Relaxed structures from a DFT study of an adlayer of NH2 on Si-terminated MnP-type RhSi(011) (axes b < a < c)

They can include metastable forms and reference structures, such as a clean host or a free molecule. Learned potentials proposed many of the starting structures, and made any amorphous part.

A slab (H44N22Rh48Si48), relaxed in rev-vdW-DF2 with the first 48 atoms held:
162
Lattice="13.2151 0 0 -5.5688 11.9845 0 0 0 25" pbc="T T F"
Si 12.645 1.027 6
Si 5.431 1.414 6
Si 7.949 4.023 6
Si 0.735 4.41 6
Si 3.253 7.019 6
Si 9.255 7.406 6
Si -1.443 10.016 6
Si 4.559 10.403 6
Rh 10.353 0.718 6.726
Rh 1.421 2.201 6.726
Rh 5.657 3.714 6.726
Rh 9.94 5.197 6.726
Rh 0.961 6.71 6.726
Rh 5.244 8.194 6.726
Rh -3.735 9.707 6.726
Rh 0.548 11.19 6.726
Rh 3.475 0.243 6.992
Rh 7.711 1.756 6.992
Rh -1.221 3.239 6.992
Rh 3.015 4.752 6.992
Rh 7.298 6.235 6.992
Rh -1.681 7.748 6.992
Rh 2.602 9.231 6.992
Rh 6.838 10.744 6.992
Si 3.701 2.543 7.718
Si 9.702 2.93 7.718
Si -0.995 5.539 7.718
Si 5.006 5.926 7.718
Si 7.524 8.535 7.718
Si 0.31 8.922 7.718
Si 2.828 11.531 7.718
Si -4.386 11.918 7.718
Si 0.161 2.173 8.795
Si 6.162 2.559 8.795
Si 8.68 5.169 8.795
Si 1.466 5.556 8.795
Si 3.984 8.165 8.795
Si -3.23 8.552 8.795
Si -0.712 11.161 8.795
Si 5.289 11.548 8.795
Rh 6.848 0.35 9.521
Rh 11.084 1.863 9.521
Rh 2.152 3.346 9.521
Rh 6.388 4.859 9.521
Rh -2.544 6.343 9.521
Rh 1.692 7.856 9.521
Rh 5.975 9.339 9.521
Rh -3.004 10.852 9.521
Rh 4.235 1.414 9.779
Rh 8.449 2.907 9.847
Rh -0.462 4.391 9.795
Rh 3.734 5.872 9.764
Rh 8.04 7.387 9.766
Rh -0.961 8.928 9.783
Rh 3.375 10.409 9.807
Rh 7.585 11.923 9.835
Si -0.306 6.737 10.422
Si 1.983 1.095 10.54
Si 5.746 7.037 10.498
Si 8.225 9.694 10.522
Si 1.108 10.082 10.463
Si 9.124 0.72 10.628
Si 10.51 4.045 10.551
Si 4.41 3.698 10.7
Si 9.388 6.31 11.504
Si 4.688 9.21 11.501
Si -2.506 9.809 11.521
Si 5.588 0.39 11.566
Si 11.671 0.823 11.6
Si 0.914 3.296 11.591
Si 6.886 3.685 11.602
Si 2.345 6.765 11.596
Rh 3.345 0.111 12.236
Rh 2.771 4.526 12.25
Rh 7.169 5.99 12.173
Rh 0.276 5.618 12.348
Rh -1.891 7.524 12.337
Rh 2.362 9.008 12.261
Rh -0.299 10.045 12.298
Rh 6.655 10.462 12.264
Rh -1.33 3.174 12.376
Rh 9.132 3.997 12.44
Rh 0.653 1.007 12.476
Rh 7.509 1.388 12.456
Rh 4.646 7.134 12.534
Rh 8.845 8.624 12.543
Rh 4.12 11.458 12.562
Rh 5.001 2.679 12.84
Si 0.376 7.896 13.121
Si 6.696 8.088 13.31
Si -1.801 5.439 13.537
Si -4.526 10.824 13.618
N 5.287 10.166 13.921
N 1.492 4.988 14.025
H 9.039 5.986 14.041
H 4.937 9.194 13.992
H -2.158 10.233 13.958
Si 2.077 11.301 13.967
Si 9.918 2.402 14.061
N 6.74 5.182 14.115
N 9.688 5.194 14.128
N -2.997 8.025 14.134
N -2.776 11.043 14.061
H 11.284 0.461 14.227
N 10.274 0.647 14.188
N 6.441 1.885 14.173
H 7.468 4.462 14.206
N 0.293 10.898 14.164
N 2.497 9.551 14.312
H -0.358 11.678 14.294
N 1.514 1.722 14.389
Si 3.328 2.02 14.36
N 11.668 2.754 14.501
H 0.834 4.382 14.522
H 0.994 2.583 14.572
Si 5.09 4.417 14.593
H 1.596 5.838 14.585
N 4.387 6.1 14.608
H -2.622 8.793 14.694
H 3.433 9.464 14.701
H 6.166 1.137 14.81
H 12.219 1.944 14.79
H 6.843 2.598 14.782
H 6.96 5.945 14.784
H -3.128 7.247 14.781
H 2.678 4.219 14.936
H 3.421 6.157 14.925
H 1.809 9.075 14.909
H 0.137 10.21 14.915
H 5.537 10.503 14.859
H -2.478 11.562 14.911
H 9.792 0.228 15.009
H 9.548 4.687 15.019
N 0.344 8 14.953
H 1.208 1.016 15.085
H -1.309 3.584 15.072
N 6.862 7.935 15.112
H 4.953 6.687 15.229
N 3.424 3.603 15.333
N -1.25 5.424 15.267
H -0.602 7.753 15.258
N -5.037 11.036 15.342
H 7.759 8.327 15.414
H -0.329 5.768 15.517
H 0.99 7.434 15.514
H 7.214 10.813 15.588
N 2.515 11.825 15.646
N 9.246 2.843 15.674
H 6.136 8.344 15.708
N 3.785 0.974 15.791
H 8.016 0.817 15.932
H 8.253 2.929 15.895
H -1.918 5.616 16.014
H -4.422 10.621 16.047
H 4.722 1.169 16.155
N 5.865 3.986 16.178
H 3.301 3.538 16.354
H 2.156 11.221 16.388
H 9.767 2.538 16.499
H 6.62 4.587 16.512
H 3.14 1.082 16.581
H 5.294 3.701 16.972

A slab (H48N24Rh48Si48), relaxed in rev-vdW-DF2 with the first 48 atoms held:
168
Lattice="13.2151 0 0 -5.5688 11.9845 0 0 0 25" pbc="T T F"
Si 12.645 1.027 6
Si 5.431 1.414 6
Si 7.949 4.023 6
Si 0.735 4.41 6
Si 3.253 7.019 6
Si 9.255 7.406 6
Si -1.443 10.016 6
Si 4.559 10.403 6
Rh 10.353 0.718 6.726
Rh 1.421 2.201 6.726
Rh 5.657 3.714 6.726
Rh 9.94 5.197 6.726
Rh 0.961 6.71 6.726
Rh 5.244 8.194 6.726
Rh -3.735 9.707 6.726
Rh 0.548 11.19 6.726
Rh 3.475 0.243 6.992
Rh 7.711 1.756 6.992
Rh -1.221 3.239 6.992
Rh 3.015 4.752 6.992
Rh 7.298 6.235 6.992
Rh -1.681 7.748 6.992
Rh 2.602 9.231 6.992
Rh 6.838 10.744 6.992
Si 3.701 2.543 7.718
Si 9.702 2.93 7.718
Si -0.995 5.539 7.718
Si 5.006 5.926 7.718
Si 7.524 8.535 7.718
Si 0.31 8.922 7.718
Si 2.828 11.531 7.718
Si -4.386 11.918 7.718
Si 0.161 2.173 8.795
Si 6.162 2.559 8.795
Si 8.68 5.169 8.795
Si 1.466 5.556 8.795
Si 3.984 8.165 8.795
Si -3.23 8.552 8.795
Si -0.712 11.161 8.795
Si 5.289 11.548 8.795
Rh 6.848 0.35 9.521
Rh 11.084 1.863 9.521
Rh 2.152 3.346 9.521
Rh 6.388 4.859 9.521
Rh -2.544 6.343 9.521
Rh 1.692 7.856 9.521
Rh 5.975 9.339 9.521
Rh -3.004 10.852 9.521
Rh 7.537 11.878 9.729
Rh 4.249 1.424 9.812
Rh 8.425 2.887 9.763
Rh -0.466 4.404 9.833
Rh 3.72 5.867 9.797
Rh 8.035 7.405 9.751
Rh -0.955 8.917 9.841
Rh 3.358 10.404 9.843
Si 1.986 1.048 10.399
Si 10.48 4.039 10.476
Si 5.75 7.085 10.51
Si 9.106 0.736 10.585
Si 4.439 3.74 10.622
Si -0.269 6.745 10.593
Si 8.228 9.708 10.599
Si 1.08 10.096 10.554
Si 9.352 6.252 11.426
Si 0.946 3.3 11.539
Si 5.609 0.366 11.611
Si 11.632 0.874 11.57
Si 6.938 3.728 11.577
Si 2.227 6.609 11.586
Si 4.645 9.253 11.573
Si -2.484 9.781 11.591
Rh 3.284 0.058 12.231
Rh 7.193 6.037 12.171
Rh -2.041 7.451 12.212
Rh 2.372 8.81 12.182
Rh 6.558 10.422 12.236
Rh 0.716 1.105 12.263
Rh 7.58 1.512 12.295
Rh 9.293 4.113 12.41
Rh -1.259 3.138 12.488
Rh 2.774 4.368 12.501
Rh 4.71 7.142 12.547
Rh -0.126 10.149 12.547
Rh 5.049 2.792 12.646
Rh 0.181 5.583 12.611
Rh 4.252 11.831 12.681
Rh 8.751 8.736 12.752
Si -2.145 5.3 13.338
Si 2.581 2.085 13.554
Si 6.445 8.392 13.81
H 3.097 9.885 13.844
H 9.245 6.532 13.944
N -3.391 7.378 13.887
N 5.845 11.334 13.92
N -0.056 4.038 14.021
H 12.074 0.056 14.238
Si 9.708 1.555 14.233
H 0.582 3.253 14.247
Si 5.542 4.495 14.197
N 7.114 5.314 14.158
Si 0.441 7.178 14.22
N 2.054 7.983 14.189
N 2.882 10.805 14.248
Si 1.152 11.172 14.16
N 6.919 0.953 14.294
H 7.941 4.724 14.25
H 2.798 7.285 14.315
H -1.769 10.754 14.328
N -2.68 11.236 14.27
H 6.045 1.484 14.399
N 11.303 2.318 14.379
N -0.511 8.676 14.365
N 4.158 1.856 14.497
N 8.855 3.109 14.525
N 4.649 6.022 14.471
N 2.584 4.553 14.613
H -1.496 8.49 14.551
H 4.241 8.926 14.627
Si -4.02 10.075 14.597
H 4.362 0.875 14.683
H 12.095 1.765 14.713
H 7.856 2.969 14.672
H 3.667 5.718 14.743
H 5.571 10.679 14.678
H 7.144 6.095 14.849
H -3.045 7.649 14.821
H -0.578 4.212 14.884
H 1.597 4.496 14.856
N 1.514 1.914 15.018
H 11.236 3.15 14.992
H 2.123 8.647 14.974
N 5.168 9.012 15.038
H -2.721 11.982 14.978
H 0.972 1.042 15.091
H 7.52 1.094 15.124
H 3.092 3.927 15.246
N -2.247 5.182 15.151
H 5.106 6.575 15.203
H -0.148 9.213 15.178
H 3.321 10.908 15.164
H 4.311 2.42 15.348
H 9.252 3.628 15.319
H 8.272 7.661 15.351
N 7.261 7.755 15.372
H 10.065 5.467 15.536
H -1.514 5.727 15.646
H 7.153 10.726 15.65
N -5.12 11.106 15.555
N 9.431 0.879 15.903
H 1.897 2.153 15.942
N 5.455 3.848 15.9
N 0.271 6.57 15.897
H 5.136 8.504 15.924
N 0.678 10.74 15.872
N -3.167 9.194 15.961
H 10.062 0.116 16.168
H 6.114 3.11 16.164
H 0.951 5.861 16.182
H -0.197 11.158 16.203
H 6.991 8.19 16.256
H -2.391 9.702 16.392
H -4.749 11.213 16.505
H 9.53 1.603 16.622
H 5.528 4.587 16.605
H 0.255 7.305 16.609
H 1.4 11.006 16.551
H -3.765 8.853 16.716

A slab (H48N24Rh48Si48), relaxed in rev-vdW-DF2 with the first 48 atoms held:
168
Lattice="13.2151 0 0 -5.5688 11.9845 0 0 0 25" pbc="T T F"
Si 12.645 1.027 6
Si 5.431 1.414 6
Si 7.949 4.023 6
Si 0.735 4.41 6
Si 3.253 7.019 6
Si 9.255 7.406 6
Si -1.443 10.016 6
Si 4.559 10.403 6
Rh 10.353 0.718 6.726
Rh 1.421 2.201 6.726
Rh 5.657 3.714 6.726
Rh 9.94 5.197 6.726
Rh 0.961 6.71 6.726
Rh 5.244 8.194 6.726
Rh -3.735 9.707 6.726
Rh 0.548 11.19 6.726
Rh 3.475 0.243 6.992
Rh 7.711 1.756 6.992
Rh -1.221 3.239 6.992
Rh 3.015 4.752 6.992
Rh 7.298 6.235 6.992
Rh -1.681 7.748 6.992
Rh 2.602 9.231 6.992
Rh 6.838 10.744 6.992
Si 3.701 2.543 7.718
Si 9.702 2.93 7.718
Si -0.995 5.539 7.718
Si 5.006 5.926 7.718
Si 7.524 8.535 7.718
Si 0.31 8.922 7.718
Si 2.828 11.531 7.718
Si -4.386 11.918 7.718
Si 0.161 2.173 8.795
Si 6.162 2.559 8.795
Si 8.68 5.169 8.795
Si 1.466 5.556 8.795
Si 3.984 8.165 8.795
Si -3.23 8.552 8.795
Si -0.712 11.161 8.795
Si 5.289 11.548 8.795
Rh 6.848 0.35 9.521
Rh 11.084 1.863 9.521
Rh 2.152 3.346 9.521
Rh 6.388 4.859 9.521
Rh -2.544 6.343 9.521
Rh 1.692 7.856 9.521
Rh 5.975 9.339 9.521
Rh -3.004 10.852 9.521
Rh 3.732 5.901 9.719
Rh 4.242 1.416 9.834
Rh 8.419 2.881 9.778
Rh -0.465 4.405 9.779
Rh 8.035 7.404 9.766
Rh -0.954 8.925 9.822
Rh 3.363 10.402 9.816
Rh 7.582 11.923 9.804
Si 2.021 1.059 10.518
Si 4.44 3.749 10.494
Si 10.469 4.051 10.461
Si -0.304 6.757 10.517
Si 5.758 7.079 10.513
Si 1.107 10.088 10.539
Si 9.087 0.723 10.645
Si 8.232 9.697 10.64
Si 9.352 6.246 11.45
Si 5.616 0.345 11.615
Si 11.61 0.77 11.556
Si 0.919 3.339 11.589
Si 6.952 3.746 11.6
Si 2.329 6.714 11.569
Si 4.67 9.263 11.582
Si -2.465 9.762 11.576
Rh 2.848 4.505 12.118
Rh -1.328 3.075 12.218
Rh 7.182 6.041 12.223
Rh -2.041 7.438 12.203
Rh 2.436 8.905 12.226
Rh 6.564 10.434 12.242
Rh 0.667 1.086 12.343
Rh 7.509 1.537 12.308
Rh 3.354 0.071 12.388
Rh 9.313 4.13 12.429
Rh 0.264 5.581 12.416
Rh 4.707 7.122 12.527
Rh -0.09 10.1 12.519
Rh 4.958 2.799 12.617
Rh 8.741 8.69 12.826
Rh 4.216 11.864 12.782
Si -1.912 5.173 13.28
N 3.178 3.318 13.787
H 9.368 6.417 13.937
N -3.349 7.318 13.908
Si 6.549 8.234 13.851
Si 2.88 1.636 14.039
N 5.851 11.281 13.981
H -1.789 10.28 14.053
N 11.517 2.409 14.236
N 7.032 5.237 14.193
Si 0.654 7.007 14.165
N 2.154 8.036 14.211
Si 1.138 11.12 14.188
H 12.054 0.014 14.324
N 6.793 0.924 14.272
H 5.879 1.401 14.268
Si 9.911 1.643 14.271
Si 5.547 4.294 14.259
H 7.879 4.668 14.27
H 4.359 8.86 14.338
N -2.558 10.933 14.295
N 1.129 1.573 14.439
H 12.302 1.786 14.421
H 2.979 7.448 14.368
H -1.394 8.132 14.429
N -0.419 8.422 14.373
N 2.887 10.953 14.443
N 4.483 5.751 14.483
N 8.982 3.141 14.569
H 3.245 10.015 14.574
H 3.231 3.788 14.696
H 3.497 5.547 14.665
Si -3.981 9.928 14.733
H 5.58 10.593 14.71
H 0.799 2.482 14.785
H 8.021 2.964 14.882
H 11.569 3.237 14.867
H 7.055 5.997 14.913
H -3.034 7.547 14.859
N 5.19 8.886 14.935
H 0.841 0.782 15.05
H 2.072 8.669 15.021
H 7.294 1.248 15.109
N -1.942 5.079 15.08
H -2.216 11.466 15.105
H -0.15 8.992 15.194
H 9.458 3.701 15.29
H 4.838 6.295 15.28
H 3.188 11.521 15.255
H -1.094 5.471 15.534
H 8.252 7.509 15.516
N 7.239 7.595 15.473
H 10.45 5.445 15.564
H 7.177 10.76 15.627
N 3.512 1.399 15.74
N -5.044 10.965 15.711
N 5.802 3.512 15.837
N 0.646 6.259 15.782
H 4.996 8.325 15.768
H 4.461 1.036 15.867
N 9.743 0.972 15.947
N 0.587 10.641 15.854
H 1.251 5.447 15.954
H -0.38 10.838 16.126
H 10.429 0.268 16.23
H 5.046 2.932 16.207
H -2.212 8.866 16.199
N -3.181 9.178 16.173
H 6.927 8.103 16.303
H 2.892 0.911 16.393
H 6.162 4.122 16.576
H 0.75 6.909 16.568
H 1.197 10.97 16.607
H 9.682 1.677 16.685
H -4.781 10.911 16.698
H 2.893 3.155 16.809
H -3.719 8.707 16.898
N 2.506 4.067 17.096
H 3.255 4.573 17.574
H 1.778 3.886 17.792

A slab (H48N24Rh48Si48), relaxed in rev-vdW-DF2 with the first 48 atoms held:
168
Lattice="13.2151 0 0 -5.5688 11.9845 0 0 0 25" pbc="T T F"
Si 12.645 1.027 6
Si 5.431 1.414 6
Si 7.949 4.023 6
Si 0.735 4.41 6
Si 3.253 7.019 6
Si 9.255 7.406 6
Si -1.443 10.016 6
Si 4.559 10.403 6
Rh 10.353 0.718 6.726
Rh 1.421 2.201 6.726
Rh 5.657 3.714 6.726
Rh 9.94 5.197 6.726
Rh 0.961 6.71 6.726
Rh 5.244 8.194 6.726
Rh -3.735 9.707 6.726
Rh 0.548 11.19 6.726
Rh 3.475 0.243 6.992
Rh 7.711 1.756 6.992
Rh -1.221 3.239 6.992
Rh 3.015 4.752 6.992
Rh 7.298 6.235 6.992
Rh -1.681 7.748 6.992
Rh 2.602 9.231 6.992
Rh 6.838 10.744 6.992
Si 3.701 2.543 7.718
Si 9.702 2.93 7.718
Si -0.995 5.539 7.718
Si 5.006 5.926 7.718
Si 7.524 8.535 7.718
Si 0.31 8.922 7.718
Si 2.828 11.531 7.718
Si -4.386 11.918 7.718
Si 0.161 2.173 8.795
Si 6.162 2.559 8.795
Si 8.68 5.169 8.795
Si 1.466 5.556 8.795
Si 3.984 8.165 8.795
Si -3.23 8.552 8.795
Si -0.712 11.161 8.795
Si 5.289 11.548 8.795
Rh 6.848 0.35 9.521
Rh 11.084 1.863 9.521
Rh 2.152 3.346 9.521
Rh 6.388 4.859 9.521
Rh -2.544 6.343 9.521
Rh 1.692 7.856 9.521
Rh 5.975 9.339 9.521
Rh -3.004 10.852 9.521
Rh 7.538 11.878 9.729
Rh 4.249 1.424 9.812
Rh 8.425 2.887 9.763
Rh -0.466 4.404 9.833
Rh 3.72 5.867 9.797
Rh 8.035 7.405 9.751
Rh -0.955 8.916 9.841
Rh 3.358 10.404 9.843
Si 1.986 1.048 10.399
Si 10.48 4.039 10.476
Si 5.75 7.085 10.51
Si 9.106 0.736 10.585
Si 4.439 3.74 10.622
Si -0.269 6.745 10.593
Si 8.228 9.707 10.599
Si 1.081 10.095 10.554
Si 9.352 6.251 11.426
Si 0.947 3.299 11.539
Si 5.609 0.366 11.611
Si 11.632 0.873 11.57
Si 6.938 3.727 11.576
Si 2.228 6.61 11.587
Si 4.645 9.253 11.574
Si -2.483 9.78 11.591
Rh 3.283 0.057 12.231
Rh 7.192 6.035 12.17
Rh -2.042 7.451 12.212
Rh 2.372 8.81 12.183
Rh 6.558 10.424 12.233
Rh 0.716 1.105 12.262
Rh 7.58 1.511 12.295
Rh 9.293 4.113 12.41
Rh -1.259 3.138 12.488
Rh 2.774 4.368 12.501
Rh 4.711 7.142 12.548
Rh -0.125 10.149 12.547
Rh 5.049 2.791 12.646
Rh 0.182 5.584 12.612
Rh 4.252 11.831 12.681
Rh 8.749 8.735 12.754
Si -2.145 5.299 13.338
Si 2.582 2.084 13.553
Si 6.451 8.389 13.813
H 3.099 9.884 13.85
H 9.245 6.53 13.944
N -3.391 7.377 13.887
N 5.846 11.334 13.919
N -0.055 4.038 14.02
H 12.075 0.055 14.238
Si 9.71 1.554 14.235
H 0.583 3.253 14.246
Si 5.54 4.494 14.197
H 7.94 4.72 14.248
N 7.114 5.311 14.157
Si 0.443 7.177 14.222
N 2.056 7.983 14.19
Si 1.152 11.171 14.16
N 6.919 0.952 14.294
H 2.801 7.285 14.315
H -1.771 10.752 14.327
N 2.882 10.805 14.251
N -2.682 11.234 14.27
H 6.046 1.484 14.399
N 11.306 2.317 14.379
N -0.511 8.674 14.365
N 4.159 1.853 14.496
N 8.857 3.107 14.525
N 4.649 6.021 14.472
H -1.496 8.485 14.545
N 2.586 4.55 14.613
H 4.246 8.921 14.628
Si -4.021 10.073 14.599
H 4.362 0.872 14.682
H 12.098 1.766 14.714
H 7.858 2.967 14.671
H 3.666 5.719 14.744
H 5.572 10.676 14.676
H 7.145 6.093 14.847
H -3.047 7.65 14.821
H -0.577 4.212 14.883
H 1.6 4.493 14.858
N 1.514 1.913 15.017
H 11.238 3.15 14.992
H 2.125 8.646 14.975
N 5.173 9.011 15.038
H -2.722 11.98 14.978
H 0.973 1.04 15.089
H 7.521 1.093 15.123
H 3.096 3.925 15.245
N -2.246 5.181 15.151
H 5.106 6.575 15.204
H -0.152 9.212 15.179
H 3.32 10.913 15.167
H 4.311 2.417 15.348
H 9.253 3.628 15.319
N 7.265 7.75 15.375
H 8.276 7.655 15.36
H 10.067 5.467 15.536
H -1.513 5.727 15.646
N -5.122 11.104 15.557
H 7.152 10.723 15.653
N 9.435 0.878 15.904
H 1.897 2.15 15.94
N 5.454 3.845 15.9
N 0.274 6.568 15.898
H 5.143 8.512 15.928
N 0.674 10.742 15.871
N -3.171 9.192 15.964
H 10.068 0.117 16.169
H 6.112 3.107 16.163
H 0.952 5.858 16.182
H -0.201 11.163 16.199
H 6.987 8.169 16.265
H -2.385 9.69 16.387
H -4.749 11.213 16.506
H 9.533 1.602 16.623
H 5.526 4.583 16.606
H 0.26 7.303 16.611
H 1.394 11.006 16.552
H -3.77 8.866 16.725

A slab (H48N24Rh48Si48), relaxed in rev-vdW-DF2 with the first 48 atoms held:
168
Lattice="13.2151 0 0 -5.5688 11.9845 0 0 0 25" pbc="T T F"
Si 12.645 1.027 6
Si 5.431 1.414 6
Si 7.949 4.023 6
Si 0.735 4.41 6
Si 3.253 7.019 6
Si 9.255 7.406 6
Si -1.443 10.016 6
Si 4.559 10.403 6
Rh 10.353 0.718 6.726
Rh 1.421 2.201 6.726
Rh 5.657 3.714 6.726
Rh 9.94 5.197 6.726
Rh 0.961 6.71 6.726
Rh 5.244 8.194 6.726
Rh -3.735 9.707 6.726
Rh 0.548 11.19 6.726
Rh 3.475 0.243 6.992
Rh 7.711 1.756 6.992
Rh -1.221 3.239 6.992
Rh 3.015 4.752 6.992
Rh 7.298 6.235 6.992
Rh -1.681 7.748 6.992
Rh 2.602 9.231 6.992
Rh 6.838 10.744 6.992
Si 3.701 2.543 7.718
Si 9.702 2.93 7.718
Si -0.995 5.539 7.718
Si 5.006 5.926 7.718
Si 7.524 8.535 7.718
Si 0.31 8.922 7.718
Si 2.828 11.531 7.718
Si -4.386 11.918 7.718
Si 0.161 2.173 8.795
Si 6.162 2.559 8.795
Si 8.68 5.169 8.795
Si 1.466 5.556 8.795
Si 3.984 8.165 8.795
Si -3.23 8.552 8.795
Si -0.712 11.161 8.795
Si 5.289 11.548 8.795
Rh 6.848 0.35 9.521
Rh 11.084 1.863 9.521
Rh 2.152 3.346 9.521
Rh 6.388 4.859 9.521
Rh -2.544 6.343 9.521
Rh 1.692 7.856 9.521
Rh 5.975 9.339 9.521
Rh -3.004 10.852 9.521
Rh 8.037 7.399 9.75
Rh 4.241 1.424 9.811
Rh 8.424 2.881 9.756
Rh -0.468 4.398 9.829
Rh 3.723 5.867 9.795
Rh -0.958 8.916 9.823
Rh 3.352 10.403 9.839
Rh 7.535 11.874 9.776
Si 1.972 1.046 10.448
Si 10.478 4.038 10.461
Si 5.756 7.081 10.51
Si 1.069 10.099 10.537
Si 9.121 0.735 10.575
Si 4.433 3.742 10.626
Si -0.281 6.746 10.572
Si 8.219 9.715 10.603
Si 9.344 6.247 11.443
Si 0.964 3.303 11.528
Si 4.568 9.211 11.539
Si 5.613 0.372 11.597
Si 11.663 0.838 11.581
Si 6.938 3.705 11.562
Si 2.212 6.616 11.573
Si -2.481 9.778 11.579
Rh 7.175 5.982 12.141
Rh 3.307 0.06 12.238
Rh -2.023 7.405 12.221
Rh 2.322 8.804 12.191
Rh 7.588 1.503 12.275
Rh 0.763 1.142 12.373
Rh 9.297 4.079 12.394
Rh 6.475 10.199 12.404
Rh -1.241 3.099 12.476
Rh 2.76 4.428 12.514
Rh 4.656 7.092 12.548
Rh -0.133 10.156 12.518
Rh 5.05 2.788 12.65
Rh 0.145 5.593 12.59
Rh 8.87 8.816 12.671
Rh 4.252 11.8 12.668
Si -2.156 5.255 13.32
Si 2.663 2.112 13.61
Si 5.953 8.457 13.938
H 3.139 9.831 13.877
H 0.816 3.483 14.04
N -0.045 4.014 13.979
H 9.275 6.596 14.005
N -3.37 7.449 13.97
N 5.728 11.215 13.989
Si 1.169 11.146 14.125
Si 9.735 1.511 14.223
Si 5.59 4.473 14.207
N 7.166 5.312 14.154
Si 0.265 7.248 14.174
N 1.904 8.005 14.179
N 2.895 10.773 14.206
N -2.622 11.23 14.241
N 6.969 0.922 14.271
H 8.011 4.75 14.259
H -1.801 10.617 14.302
H 6.53 11.792 14.285
H 6.108 1.47 14.386
N 11.352 2.22 14.353
H 2.594 7.264 14.358
H -1.653 8.647 14.408
N -0.646 8.775 14.354
N 4.263 1.783 14.481
N 8.896 3.07 14.502
N 4.732 6.001 14.476
Si -4.15 10.292 14.483
H 4.485 0.795 14.591
H 12.112 1.582 14.603
N 2.506 4.89 14.583
H 7.897 2.944 14.66
H 1.509 5.016 14.731
H 3.705 5.77 14.713
H 7.17 6.12 14.81
H 8.061 7.847 14.809
H 5.389 10.652 14.788
H -0.483 4.107 14.9
H -2.906 7.524 14.88
H 11.34 3.015 15.013
H 1.946 8.675 14.961
H -2.559 11.916 15.007
H 7.576 1.044 15.1
N -2.244 5.114 15.127
H 3.319 10.942 15.12
N -5.101 11.657 15.125
H 2.783 4.134 15.215
H 5.19 6.536 15.222
N 7.104 7.858 15.172
H 3.864 8.792 15.223
H -0.306 9.272 15.198
N 1.897 2.079 15.298
H 4.448 2.326 15.339
H 9.31 3.588 15.287
N 4.86 8.958 15.332
H 1.069 0.478 15.387
H 0.965 2.453 15.488
H 10.055 5.347 15.517
H -1.542 5.697 15.625
N 0.709 10.712 15.84
N 9.444 0.849 15.897
N 5.505 3.81 15.902
N 0.08 6.683 15.88
H 7.562 11.371 15.939
H 7.155 8.446 16.009
H 2.507 2.324 16.084
N -3.896 9.523 16.085
H 10.07 0.095 16.195
H 6.196 3.105 16.178
H 0.761 5.997 16.214
H 5.136 8.529 16.216
H -0.176 11.102 16.181
H -3.451 8.623 16.252
H 1.429 10.995 16.513
H 9.494 1.578 16.614
H 5.529 4.548 16.612
H 0.063 7.452 16.557
H -3.636 10.171 16.83
